Orthorhombic MgTiCu4 from first principles

This crystal was built from MgTiAu4 (C2/m; itself a constructed crystal) by replacing Au by Cu.

How was it computed?
The geometry is from r2SCAN (our DFT code, 500 eV cutoff) under symmetry constraints. Values from the hybrid HSE06 (our DFT code), PBEsol (our DFT code) and the machine-learned potential PET-OMAD-S follow a separate relaxation.

Computing times, on virtual CPUs of a shared AMD EPYC server
Method | k-points | One run
r2SCAN (our DFT code) | 9×9×8 | 66 s on 1 CPU
PBEsol (our DFT code) | 9×9×8 | 47 s on 1 CPU
rMS-RPBEl (VASP) | 9×9×8 | not given
r2SCAN+SOC (our DFT code) | 9×9×8 | 80 s on 2 CPUs
HSE06 (our DFT code) | 7×7×7 | 47 s on 4 CPUs
PET-OMAD-S | n/a | under 1 s on 1 CPU
One run is the wall time to compute the 6-atom cell from scratch, at fixed geometry with those k-points, plus any analysis of its bands, orbitals and charges, which differs between methods.

HSE06 tends to make a metal's bands too wide and its moments too large, so a GGA is often nearer to measurement. The density of states is a broadened average over interpolated bands, and can be 20% or more from the value at the Fermi level itself.

What does the calculation predict?
Property | r2SCAN | HSE06 | PBEsol | PET-OMAD-S
Formation energy (eV/atom) | −0.084 | −0.066 | −0.086 | −0.088
Volume per atom (Å³) | 13.27 | 13.60 | 13.10 | 13.12
Bulk modulus (GPa) | n/a | 114 | 129 | 119
Density of states at E_F (states/eV per atom) | 0.41 | 0.32 | 0.44 | n/a
Shear modulus (GPa) | n/a | 49 | 44 | 51
Debye temperature from elasticity (K) | n/a | 380 | 358 | 383
Highest phonon at Γ (cm⁻¹) | 317 | 304 | 318 | 311

It has no band gap in r2SCAN. It has none in HSE06 either. Local-orbital optB88-vdW in the program CP2K has no result, as it failed a test of convergence. The force field EAM has no result, as it relaxes the parent to another structure.

What is known of its stability?
At 0 K, r2SCAN finds no imaginary vibration at the zone centre, though PET-OMAD-S finds it unstable, with imaginary vibration at the zone centre (down to 39i cm⁻¹).

Where are the atoms?
The crystal is orthorhombic (Cmmm). Its primitive cell in POSCAR format:
MgTiCu4
1.0
2.2058 -4.0761 0.0143
2.2058 4.0761 0.0143
-0.0287 0 4.4277
Mg Ti Cu
1 1 4
Direct
0 0 0
0.5 0.5 0.5
0.6706 0.3294 0
0.3294 0.6706 0
0.8271 0.1729 0.5
0.1729 0.8271 0.5